Relaxed crystal structures

Th2BiTe (Fm-3m), relaxed in r2SCAN:
{"group": "Fm-3m", "cell": {"a": 7.798}, "sites": [["Th", "8c", 0.25, 0.25, 0.25], ["Bi", "4a", 0, 0, 0], ["Te", "4b", 0.5, 0.5, 0.5]]}

Th8C (Fm-3m), relaxed in r2SCAN:
{"group": "Fm-3m", "cell": {"a": 10.216}, "sites": [["Th", "24e", 0.2473, 0, 0], ["Th", "8c", 0.25, 0.25, 0.25], ["C", "4a", 0, 0, 0]]}

Th6InAl (Fm-3m), relaxed in r2SCAN:
{"group": "Fm-3m", "cell": {"a": 9.827}, "sites": [["Th", "24d", 0, 0.25, 0.25], ["Al", "4a", 0, 0, 0], ["In", "4b", 0.5, 0.5, 0.5]]}

Th6InAlC2 (Fm-3m), relaxed in r2SCAN:
{"group": "Fm-3m", "cell": {"a": 10.143}, "sites": [["Th", "24d", 0, 0.25, 0.25], ["Al", "4a", 0, 0, 0], ["In", "4b", 0.5, 0.5, 0.5], ["C", "8c", 0.25, 0.25, 0.25]]}

Th6MgZnC2 (Fm-3m), relaxed in r2SCAN:
{"group": "Fm-3m", "cell": {"a": 10.165}, "sites": [["Th", "24d", 0, 0.25, 0.25], ["Zn", "4a", 0, 0, 0], ["Mg", "4b", 0.5, 0.5, 0.5], ["C", "8c", 0.25, 0.25, 0.25]]}

Li2ThPb (Fm-3m), relaxed in r2SCAN:
{"group": "Fm-3m", "cell": {"a": 7}, "sites": [["Th", "4a", 0, 0, 0], ["Pb", "4b", 0.5, 0.5, 0.5], ["Li", "8c", 0.25, 0.25, 0.25]]}

Li2ThHg (Fm-3m), relaxed in r2SCAN:
{"group": "Fm-3m", "cell": {"a": 6.879}, "sites": [["Th", "4a", 0, 0, 0], ["Hg", "4b", 0.5, 0.5, 0.5], ["Li", "8c", 0.25, 0.25, 0.25]]}

CeTh7 (Fm-3m), relaxed in r2SCAN:
{"group": "Fm-3m", "cell": {"a": 10.047}, "sites": [["Th", "24d", 0, 0.25, 0.25], ["Ce", "4a", 0, 0, 0], ["Th", "4b", 0.5, 0.5, 0.5]]}

Th3Sc (Pm-3m), relaxed in r2SCAN:
{"group": "Pm-3m", "cell": {"a": 4.968}, "sites": [["Th", "3c", 0, 0.5, 0.5], ["Sc", "1a", 0, 0, 0]]}

Th6PbSnC2 (Fm-3m), relaxed in r2SCAN:
{"group": "Fm-3m", "cell": {"a": 10.172}, "sites": [["Th", "24d", 0, 0.25, 0.25], ["Sn", "4a", 0, 0, 0], ["Pb", "4b", 0.5, 0.5, 0.5], ["C", "8c", 0.25, 0.25, 0.25]]}
